Relaxed structures: amorphous BaZrO3 on 4H-SiC

The learned potential PET-MAD made the insulator by melting and quenching. DFT then relaxed each cell, the stacks only partly.

A periodic stack with two interfaces, and hydrogen caps where the channel is cut (Ba18C120H24O66Si120Zr18), relaxed in r2SCAN:
366
Lattice="9.2284 5.328 0 -9.2284 5.328 0 0 0 48.1584" pbc="T T T"
Si 6.195 5.4 0.106
Si -4.649 7.907 0.058
C -4.642 4.451 0.52
C -0.049 7.125 0.517
C 3.068 7.072 0.513
C -3.064 1.842 0.618
Si 1.53 2.657 0.567
C 4.663 4.402 0.643
C -1.514 4.468 0.628
C 7.695 4.458 0.642
C -3.091 7.093 0.631
C 1.503 9.743 0.591
C -0.016 1.78 0.682
C 1.576 4.449 0.66
C -6.174 7.063 0.694
Si -4.622 4.434 2.449
Si 3.078 7.101 2.45
Si -3.078 1.8 2.497
Si -1.541 4.449 2.494
Si 4.63 4.434 2.521
Si -3.069 7.104 2.503
Si -0.02 7.114 2.451
Si -1.531 9.76 2.509
Si 1.532 9.751 2.476
Si -0.017 1.767 2.574
Si 1.543 4.459 2.568
Si -6.142 7.084 2.586
C -1.538 0.888 3.142
C 1.538 0.888 3.142
C -6.152 3.552 3.142
C -3.076 3.552 3.142
C 0 3.552 3.142
C 3.076 3.552 3.142
C 6.152 3.552 3.142
C -4.614 6.216 3.142
C -1.538 6.216 3.142
C 1.538 6.216 3.142
C 4.614 6.216 3.142
C 0 8.88 3.142
Si -1.538 0.888 5.036
Si 1.538 0.888 5.036
Si -6.152 3.552 5.036
Si -3.076 3.552 5.036
Si 0 3.552 5.036
Si 3.076 3.552 5.036
Si 6.152 3.552 5.036
Si -4.614 6.216 5.036
Si -1.538 6.216 5.036
Si 1.538 6.216 5.036
Si 4.614 6.216 5.036
Si 0 8.88 5.036
C -3.076 1.776 5.666
C 0 1.776 5.666
C 3.076 1.776 5.666
C -7.69 4.44 5.666
C -4.614 4.44 5.666
C -1.538 4.44 5.666
C 1.538 4.44 5.666
C 4.614 4.44 5.666
C 7.69 4.44 5.666
C -3.076 7.104 5.666
C 0 7.104 5.666
C 3.076 7.104 5.666
Si -3.076 1.776 7.554
Si 0 1.776 7.554
Si 3.076 1.776 7.554
Si -7.69 4.44 7.554
Si -4.614 4.44 7.554
Si -1.538 4.44 7.554
Si 1.538 4.44 7.554
Si 4.614 4.44 7.554
Si 7.69 4.44 7.554
Si -3.076 7.104 7.554
Si 0 7.104 7.554
Si 3.076 7.104 7.554
C 0 0 8.178
C -4.614 2.664 8.178
C -1.538 2.664 8.178
C 1.538 2.664 8.178
C 4.614 2.664 8.178
C -6.152 5.328 8.178
C -3.076 5.328 8.178
C 0 5.328 8.178
C 3.076 5.328 8.178
C 6.152 5.328 8.178
C -1.538 7.992 8.178
C 1.538 7.992 8.178
Si 0 0 10.071
Si -4.614 2.664 10.071
Si -1.538 2.664 10.071
Si 1.538 2.664 10.071
Si 4.614 2.664 10.071
Si -6.152 5.328 10.071
Si -3.076 5.328 10.071
Si 0 5.328 10.071
Si 3.076 5.328 10.071
Si 6.152 5.328 10.071
Si -1.538 7.992 10.071
Si 1.538 7.992 10.071
C -3.076 1.776 10.702
C 0 1.776 10.702
C 3.076 1.776 10.702
C -7.69 4.44 10.702
C -4.614 4.44 10.702
C -1.538 4.44 10.702
C 1.538 4.44 10.702
C 4.614 4.44 10.702
C 7.69 4.44 10.702
C -3.076 7.104 10.702
C 0 7.104 10.702
C 3.076 7.104 10.702
H -3.076 1.776 11.772
H 0 1.776 11.772
H 3.076 1.776 11.772
H -7.69 4.44 11.772
H -4.614 4.44 11.772
H -1.538 4.44 11.772
H 1.538 4.44 11.772
H 4.614 4.44 11.772
H 7.69 4.44 11.772
H -3.076 7.104 11.772
H 0 7.104 11.772
H 3.076 7.104 11.772
H -3.076 1.776 15.632
H 0 1.776 15.632
H 3.076 1.776 15.632
H -7.69 4.44 15.632
H -4.614 4.44 15.632
H -1.538 4.44 15.632
H 1.538 4.44 15.632
H 4.614 4.44 15.632
H 7.69 4.44 15.632
H -3.076 7.104 15.632
H 0 7.104 15.632
H 3.076 7.104 15.632
C -3.076 1.776 16.702
C 0 1.776 16.702
C 3.076 1.776 16.702
C -7.69 4.44 16.702
C -4.614 4.44 16.702
C -1.538 4.44 16.702
C 1.538 4.44 16.702
C 4.614 4.44 16.702
C 7.69 4.44 16.702
C -3.076 7.104 16.702
C 0 7.104 16.702
C 3.076 7.104 16.702
Si 0 0 17.333
Si -4.614 2.664 17.333
Si -1.538 2.664 17.333
Si 1.538 2.664 17.333
Si 4.614 2.664 17.333
Si -6.152 5.328 17.333
Si -3.076 5.328 17.333
Si 0 5.328 17.333
Si 3.076 5.328 17.333
Si 6.152 5.328 17.333
Si -1.538 7.992 17.333
Si 1.538 7.992 17.333
C 0 0 19.227
C -4.614 2.664 19.227
C -1.538 2.664 19.227
C 1.538 2.664 19.227
C 4.614 2.664 19.227
C -6.152 5.328 19.227
C -3.076 5.328 19.227
C 0 5.328 19.227
C 3.076 5.328 19.227
C 6.152 5.328 19.227
C -1.538 7.992 19.227
C 1.538 7.992 19.227
Si -3.076 1.776 19.85
Si 0 1.776 19.85
Si 3.076 1.776 19.85
Si -7.69 4.44 19.85
Si -4.614 4.44 19.85
Si -1.538 4.44 19.85
Si 1.538 4.44 19.85
Si 4.614 4.44 19.85
Si 7.69 4.44 19.85
Si -3.076 7.104 19.85
Si 0 7.104 19.85
Si 3.076 7.104 19.85
C -3.076 1.776 21.738
C 0 1.776 21.738
C 3.076 1.776 21.738
C -7.69 4.44 21.738
C -4.614 4.44 21.738
C -1.538 4.44 21.738
C 1.538 4.44 21.738
C 4.614 4.44 21.738
C 7.69 4.44 21.738
C -3.076 7.104 21.738
C 0 7.104 21.738
C 3.076 7.104 21.738
Si -1.538 0.888 22.369
Si 1.538 0.888 22.369
Si -6.152 3.552 22.369
Si -3.076 3.552 22.369
Si 0 3.552 22.369
Si 3.076 3.552 22.369
Si 6.152 3.552 22.369
Si -4.614 6.216 22.369
Si -1.538 6.216 22.369
Si 1.538 6.216 22.369
Si 4.614 6.216 22.369
Si 0 8.88 22.369
C -1.538 0.888 24.262
C 1.538 0.888 24.262
C -6.152 3.552 24.262
C -3.076 3.552 24.262
C 0 3.552 24.262
C 3.076 3.552 24.262
C 6.152 3.552 24.262
C -4.614 6.216 24.262
C -1.538 6.216 24.262
C 1.538 6.216 24.262
C 4.614 6.216 24.262
C 0 8.88 24.262
Si -7.68 4.441 24.836
Si -0.007 1.786 24.858
Si 3.086 1.789 24.928
Si -4.612 4.446 24.893
Si -1.537 4.436 24.911
Si 1.549 4.434 24.914
Si 4.61 4.44 24.906
Si -3.078 7.1 24.95
Si -0.003 7.092 24.887
Si 3.074 7.095 24.88
Si 6.139 7.109 24.897
Si -1.542 9.753 24.859
C -7.671 4.451 26.739
C 3.056 7.099 26.749
C -0.038 1.782 26.774
C 3.082 1.806 26.827
C -1.521 4.426 26.806
C 1.56 4.418 26.803
C 4.629 4.449 26.782
C -4.623 4.451 26.761
C 0.002 7.085 26.762
C 6.118 7.111 26.776
C -1.527 9.73 26.802
C -3.076 7.102 26.906
Si -9.22 5.33 27.022
Si 1.532 7.987 27.317
Si -3.076 5.279 27.45
Si 0.038 5.297 27.407
Si 3.091 5.333 27.433
Si 6.163 5.338 27.384
Si -6.135 5.369 27.411
Si 4.554 8.007 27.388
Si 1.511 2.644 27.492
Si -1.592 2.654 27.451
Si 4.602 2.717 27.544
Si -1.493 7.942 27.501
O 1.497 8.102 28.948
O -6.227 5.319 29.022
O 6.315 5.287 28.996
O 0.155 5.374 29.041
O 4.395 8.094 29.018
O 1.262 2.514 29.053
O -1.764 2.585 29.071
O -3.081 5.054 29.068
O 3.222 5.409 29.06
O 4.585 2.913 29.178
O -1.282 7.875 29.153
Zr 0.246 6.913 30.226
Zr -3.274 3.336 30.328
Zr 4.769 5.095 30.335
Zr -6.524 3.833 30.398
Ba -1.077 0.734 30.898
Ba -3.228 6.83 30.856
Ba 2.433 2.207 31.116
O -7.951 4.909 31.227
O 5.408 6.813 31.212
O -4.808 4.339 31.362
O 1.81 7.517 31.459
O 6.352 4.138 31.593
O -0.773 6.264 31.836
O -2.054 3.52 31.929
O 3.766 4.389 31.959
O 0.615 3.532 32.888
O -4.452 7.38 33.16
Zr 5.388 3.907 33.302
Zr -1.093 4.756 33.283
Ba 2.247 5.78 33.369
Ba 0.921 9.213 33.516
O -7.093 6.249 33.668
O -0.984 0.807 33.808
Ba -3.625 2.517 33.793
O -3.041 5.142 34.068
Zr -5.167 5.691 34.254
Zr 0.581 2.049 34.37
O -5.799 3.81 34.369
O 4.621 5.383 34.613
O -2.197 9.067 34.555
O -0.109 6.029 34.666
O -0.802 3.537 35.12
O 1.942 3.202 35.502
Zr 7.669 5.315 35.752
O -5.061 6.577 36.03
Ba -2.287 6.925 35.991
O 0.223 0.849 36.152
Zr 0.546 4.675 36.234
O 2.236 5.946 36.166
Zr 4.168 5.655 36.637
O 6.216 6.448 36.669
Zr 2.917 2.463 37.211
O -1.244 9.261 37.178
O 4.361 3.883 37.586
O -0.38 5.857 37.638
O 1.254 3.65 37.944
Ba 1.34 7.874 37.862
O 3.986 7.159 37.974
O -1.534 3.296 38.496
Zr -3.287 2.386 38.606
O -6.604 6.475 38.615
Ba 0.032 1.173 38.829
Ba -2.508 9.075 39.336
Zr -0.102 4.666 39.413
O 6.358 6.178 39.706
O 0.018 9.17 40.036
O -4.111 3.515 40.099
O 1.136 6.276 40.1
O 0.633 3.121 40.602
O -1.451 5.097 40.8
Ba -6.322 5.466 40.983
Ba 3.987 6.612 41.25
Zr 0.521 7.797 41.384
Zr -3.11 4.196 41.816
O 2.246 8.469 41.994
O -4.246 5.646 42.364
Zr 0.232 3.455 42.55
O -4.038 2.715 42.865
O -0.473 7.931 43.037
O -1.597 3.902 43.266
O 0.548 1.745 43.472
O 1.331 4.705 43.535
O 5.093 4.729 44.021
Ba -2.349 1.695 44.648
Ba 0.667 9.727 44.684
Ba -1.118 6.137 44.823
Ba 2.853 6.558 44.782
Ba -4.682 4.789 44.98
Ba 1.363 2.844 45.723
Zr 5.363 3.973 45.735
O 1.464 8.001 46.382
O 4.632 7.95 46.376
O -1.975 8.259 46.424
O -0.13 0.249 46.541
O -1.254 2.807 46.53
O 3.365 4.91 46.512
O 0.366 5.203 46.534
O -2.926 5.399 46.497
O -6.475 5.499 46.472
O 6.17 5.504 46.628
O -4.851 7.761 46.577
Si 1.503 7.983 48.012
Si 4.614 7.99 48.007
Si -0.021 0.017 48.123
Si -1.505 2.73 48.108
Si -6.244 5.315 48.067
Si -3.047 5.335 48.102
Si 0.03 5.327 48.105
Si 3.157 5.258 48.12
Si -1.637 8.051 48.051

A periodic stack with two interfaces, and hydrogen caps where the channel is cut (Ba18C120H24O66Si120Zr18), relaxed in r2SCAN:
366
Lattice="9.2284 5.328 0 -9.2284 5.328 0 0 0 48.4922" pbc="T T T"
Si -0.039 5.302 0.06
Si 1.528 2.65 0.485
C 1.568 9.735 0.547
C -0.003 1.739 0.643
C -3.079 1.797 0.583
C -1.583 4.44 0.604
C -4.615 4.466 0.587
C 4.618 4.461 0.627
C 7.705 4.453 0.574
C -3.094 7.123 0.598
C -0.031 7.091 0.636
C 3.075 7.087 0.577
C 3.09 1.788 0.661
C 1.513 4.436 0.695
Si -3.083 1.783 2.473
Si -4.612 4.438 2.48
Si -1.561 4.442 2.494
Si 4.624 4.449 2.5
Si -3.075 7.109 2.492
Si -0.01 7.106 2.51
Si 3.084 7.104 2.476
Si -1.533 9.767 2.476
Si 1.547 9.751 2.469
Si -0.012 1.76 2.555
Si 1.535 4.449 2.582
Si -6.139 7.099 2.568
C -1.538 0.888 3.142
C 1.538 0.888 3.142
C -6.152 3.552 3.142
C -3.076 3.552 3.142
C 0 3.552 3.142
C 3.076 3.552 3.142
C 6.152 3.552 3.142
C -4.614 6.216 3.142
C -1.538 6.216 3.142
C 1.538 6.216 3.142
C 4.614 6.216 3.142
C 0 8.88 3.142
Si -1.538 0.888 5.036
Si 1.538 0.888 5.036
Si -6.152 3.552 5.036
Si -3.076 3.552 5.036
Si 0 3.552 5.036
Si 3.076 3.552 5.036
Si 6.152 3.552 5.036
Si -4.614 6.216 5.036
Si -1.538 6.216 5.036
Si 1.538 6.216 5.036
Si 4.614 6.216 5.036
Si 0 8.88 5.036
C -3.076 1.776 5.666
C 0 1.776 5.666
C 3.076 1.776 5.666
C -7.69 4.44 5.666
C -4.614 4.44 5.666
C -1.538 4.44 5.666
C 1.538 4.44 5.666
C 4.614 4.44 5.666
C 7.69 4.44 5.666
C -3.076 7.104 5.666
C 0 7.104 5.666
C 3.076 7.104 5.666
Si -3.076 1.776 7.554
Si 0 1.776 7.554
Si 3.076 1.776 7.554
Si -7.69 4.44 7.554
Si -4.614 4.44 7.554
Si -1.538 4.44 7.554
Si 1.538 4.44 7.554
Si 4.614 4.44 7.554
Si 7.69 4.44 7.554
Si -3.076 7.104 7.554
Si 0 7.104 7.554
Si 3.076 7.104 7.554
C 0 0 8.178
C -4.614 2.664 8.178
C -1.538 2.664 8.178
C 1.538 2.664 8.178
C 4.614 2.664 8.178
C -6.152 5.328 8.178
C -3.076 5.328 8.178
C 0 5.328 8.178
C 3.076 5.328 8.178
C 6.152 5.328 8.178
C -1.538 7.992 8.178
C 1.538 7.992 8.178
Si 0 0 10.071
Si -4.614 2.664 10.071
Si -1.538 2.664 10.071
Si 1.538 2.664 10.071
Si 4.614 2.664 10.071
Si -6.152 5.328 10.071
Si -3.076 5.328 10.071
Si 0 5.328 10.071
Si 3.076 5.328 10.071
Si 6.152 5.328 10.071
Si -1.538 7.992 10.071
Si 1.538 7.992 10.071
C -3.076 1.776 10.702
C 0 1.776 10.702
C 3.076 1.776 10.702
C -7.69 4.44 10.702
C -4.614 4.44 10.702
C -1.538 4.44 10.702
C 1.538 4.44 10.702
C 4.614 4.44 10.702
C 7.69 4.44 10.702
C -3.076 7.104 10.702
C 0 7.104 10.702
C 3.076 7.104 10.702
H -3.076 1.776 11.772
H 0 1.776 11.772
H 3.076 1.776 11.772
H -7.69 4.44 11.772
H -4.614 4.44 11.772
H -1.538 4.44 11.772
H 1.538 4.44 11.772
H 4.614 4.44 11.772
H 7.69 4.44 11.772
H -3.076 7.104 11.772
H 0 7.104 11.772
H 3.076 7.104 11.772
H -3.076 1.776 15.632
H 0 1.776 15.632
H 3.076 1.776 15.632
H -7.69 4.44 15.632
H -4.614 4.44 15.632
H -1.538 4.44 15.632
H 1.538 4.44 15.632
H 4.614 4.44 15.632
H 7.69 4.44 15.632
H -3.076 7.104 15.632
H 0 7.104 15.632
H 3.076 7.104 15.632
C -3.076 1.776 16.702
C 0 1.776 16.702
C 3.076 1.776 16.702
C -7.69 4.44 16.702
C -4.614 4.44 16.702
C -1.538 4.44 16.702
C 1.538 4.44 16.702
C 4.614 4.44 16.702
C 7.69 4.44 16.702
C -3.076 7.104 16.702
C 0 7.104 16.702
C 3.076 7.104 16.702
Si 0 0 17.333
Si -4.614 2.664 17.333
Si -1.538 2.664 17.333
Si 1.538 2.664 17.333
Si 4.614 2.664 17.333
Si -6.152 5.328 17.333
Si -3.076 5.328 17.333
Si 0 5.328 17.333
Si 3.076 5.328 17.333
Si 6.152 5.328 17.333
Si -1.538 7.992 17.333
Si 1.538 7.992 17.333
C 0 0 19.227
C -4.614 2.664 19.227
C -1.538 2.664 19.227
C 1.538 2.664 19.227
C 4.614 2.664 19.227
C -6.152 5.328 19.227
C -3.076 5.328 19.227
C 0 5.328 19.227
C 3.076 5.328 19.227
C 6.152 5.328 19.227
C -1.538 7.992 19.227
C 1.538 7.992 19.227
Si -3.076 1.776 19.85
Si 0 1.776 19.85
Si 3.076 1.776 19.85
Si -7.69 4.44 19.85
Si -4.614 4.44 19.85
Si -1.538 4.44 19.85
Si 1.538 4.44 19.85
Si 4.614 4.44 19.85
Si 7.69 4.44 19.85
Si -3.076 7.104 19.85
Si 0 7.104 19.85
Si 3.076 7.104 19.85
C -3.076 1.776 21.738
C 0 1.776 21.738
C 3.076 1.776 21.738
C -7.69 4.44 21.738
C -4.614 4.44 21.738
C -1.538 4.44 21.738
C 1.538 4.44 21.738
C 4.614 4.44 21.738
C 7.69 4.44 21.738
C -3.076 7.104 21.738
C 0 7.104 21.738
C 3.076 7.104 21.738
Si -1.538 0.888 22.369
Si 1.538 0.888 22.369
Si -6.152 3.552 22.369
Si -3.076 3.552 22.369
Si 0 3.552 22.369
Si 3.076 3.552 22.369
Si 6.152 3.552 22.369
Si -4.614 6.216 22.369
Si -1.538 6.216 22.369
Si 1.538 6.216 22.369
Si 4.614 6.216 22.369
Si 0 8.88 22.369
C -1.538 0.888 24.262
C 1.538 0.888 24.262
C -6.152 3.552 24.262
C -3.076 3.552 24.262
C 0 3.552 24.262
C 3.076 3.552 24.262
C 6.152 3.552 24.262
C -4.614 6.216 24.262
C -1.538 6.216 24.262
C 1.538 6.216 24.262
C 4.614 6.216 24.262
C 0 8.88 24.262
Si 1.535 4.427 24.828
Si 3.072 7.114 24.842
Si -3.06 1.784 24.912
Si -0.008 1.757 24.922
Si -7.69 4.443 24.922
Si -4.601 4.44 24.937
Si -1.544 4.445 24.899
Si 4.625 4.435 24.852
Si -6.148 7.093 24.902
Si -3.089 7.1 24.943
Si -0.008 7.115 24.889
Si -1.526 9.769 24.902
C 1.548 4.4 26.727
C -0.024 1.734 26.826
C -3.047 1.786 26.819
C -7.661 4.432 26.805
C 4.639 4.449 26.798
C -1.521 4.461 26.765
C -6.15 7.095 26.768
C 0.002 7.12 26.755
C 3.072 7.108 26.758
C -1.517 9.755 26.778
C -4.578 4.428 26.856
C -3.116 7.12 26.876
Si 3.069 5.319 26.997
Si 0.027 5.348 27.318
Si 1.526 2.594 27.363
Si 6.222 5.328 27.39
Si -1.542 7.992 27.437
Si 1.531 7.992 27.429
Si 4.628 7.971 27.41
Si -1.507 2.72 27.482
Si 4.534 2.68 27.511
Si -6.13 5.332 27.493
Si -3.025 5.338 27.531
Si 0.029 10.584 27.513
O 0.227 5.301 28.903
O 1.464 2.555 28.974
O 6.215 5.295 29.043
O 4.491 7.733 29.045
O -1.477 2.929 29.107
O 4.288 2.936 29.128
O -6.057 5.422 29.08
O 1.572 7.924 29.051
O -1.487 8.026 29.056
O 0.027 10.339 29.136
O -2.818 5.363 29.167
Zr 4.754 6.047 30.125
Zr -0.97 4.71 30.354
Zr 0.127 8.447 30.402
Zr 2.503 3.097 30.535
Ba -5.215 4.204 30.926
Ba -3.136 7.424 30.912
Ba -0.863 1.237 30.955
O 3.339 4.896 30.988
O -0.517 6.585 31.126
O 0.634 3.723 31.287
O 5.633 6.722 31.623
O -5.956 7.103 31.824
O -2.471 4.65 31.89
O 1.498 8.672 31.942
O -1.1 9.384 31.898
Ba 1.507 5.942 32.822
O 0.679 0.87 33.103
Zr 0.241 9.458 33.568
Zr -6.568 6.258 33.667
Zr -2.67 4.645 33.861
O -4.699 5.213 33.876
Ba 5.619 5.601 33.976
O 0.284 7.581 34.413
O -2.915 2.855 34.588
O -0.574 4.73 34.562
O -7.27 4.617 34.664
O 3.331 6.166 34.849
O 8.038 4.843 34.982
O 2.644 2.29 35.063
O -2.568 6.441 35.052
Ba -0.253 2.106 35.383
Ba -5.465 3.168 35.67
Zr -0.736 6.426 35.668
O 5.49 4.081 36.387
Ba 2.785 4.502 36.63
Ba -4.549 6.808 36.568
Zr 7.334 4.486 36.914
O -0.62 8.117 37.107
O -1.525 1.005 37.428
O -0.837 5.516 37.559
O -4.078 4.219 37.904
O 0.964 3.132 38.238
Ba -1.557 3.078 38.844
O -6.335 6.084 38.753
Zr -1.261 7.07 38.785
O 3.696 3.667 38.954
O -2.122 9.057 39.028
O -3.204 6.662 39.16
Zr -4.691 5.056 39.535
Zr 2.091 2.406 39.628
Zr 5.296 3.232 39.983
Ba 0.849 9.632 39.963
O -5.989 3.73 40.376
O -0.259 7.022 40.45
O 0.548 1.352 40.609
O -4.957 7.087 41.088
O -3.586 4.447 41.216
O 2.065 3.193 41.655
O 5.305 4.164 41.701
Zr -5.365 4.091 42.345
O -7.297 4.906 42.483
Ba 1.459 6.228 42.48
Ba -2.371 6.407 42.458
Zr 1.218 1.476 42.592
Zr 3.882 3.187 42.882
O 3.51 7.751 43.21
O -0.259 1.688 43.792
O 2.911 4.597 43.815
O -4.448 5.023 44.014
O 2.801 1.762 44.062
O -3.786 7.851 44.134
O 0.126 8.042 44.219
O -0.752 5.424 44.26
Ba -2.452 3.518 45.01
Ba 7.751 4.813 45.029
Ba -7.097 4.105 45.195
Ba 4.283 6.106 45.294
Zr -4.586 6.539 45.512
Ba 1.285 3.235 45.738
Zr -0.309 6.815 45.709
O -3.172 5.519 46.729
O -4.66 2.81 46.772
O -9.035 5.323 46.778
O 6.144 5.36 46.817
O -6.027 5.654 46.835
O 1.338 7.688 46.809
O -1.554 7.956 46.806
O -1.268 2.618 46.867
O 4.501 2.691 46.859
O 2.847 5.072 46.905
O 0.001 5.205 46.934
Si -4.621 2.696 48.385
Si -1.526 2.659 48.446
Si -3.103 5.365 48.401
Si 6.155 5.353 48.425
Si 1.514 7.912 48.437
Si 0.044 10.624 48.383
Si 4.612 2.721 48.483
Si 3.058 5.292 48.476
Si -6.132 5.357 48.45
Si -1.56 8.006 48.468
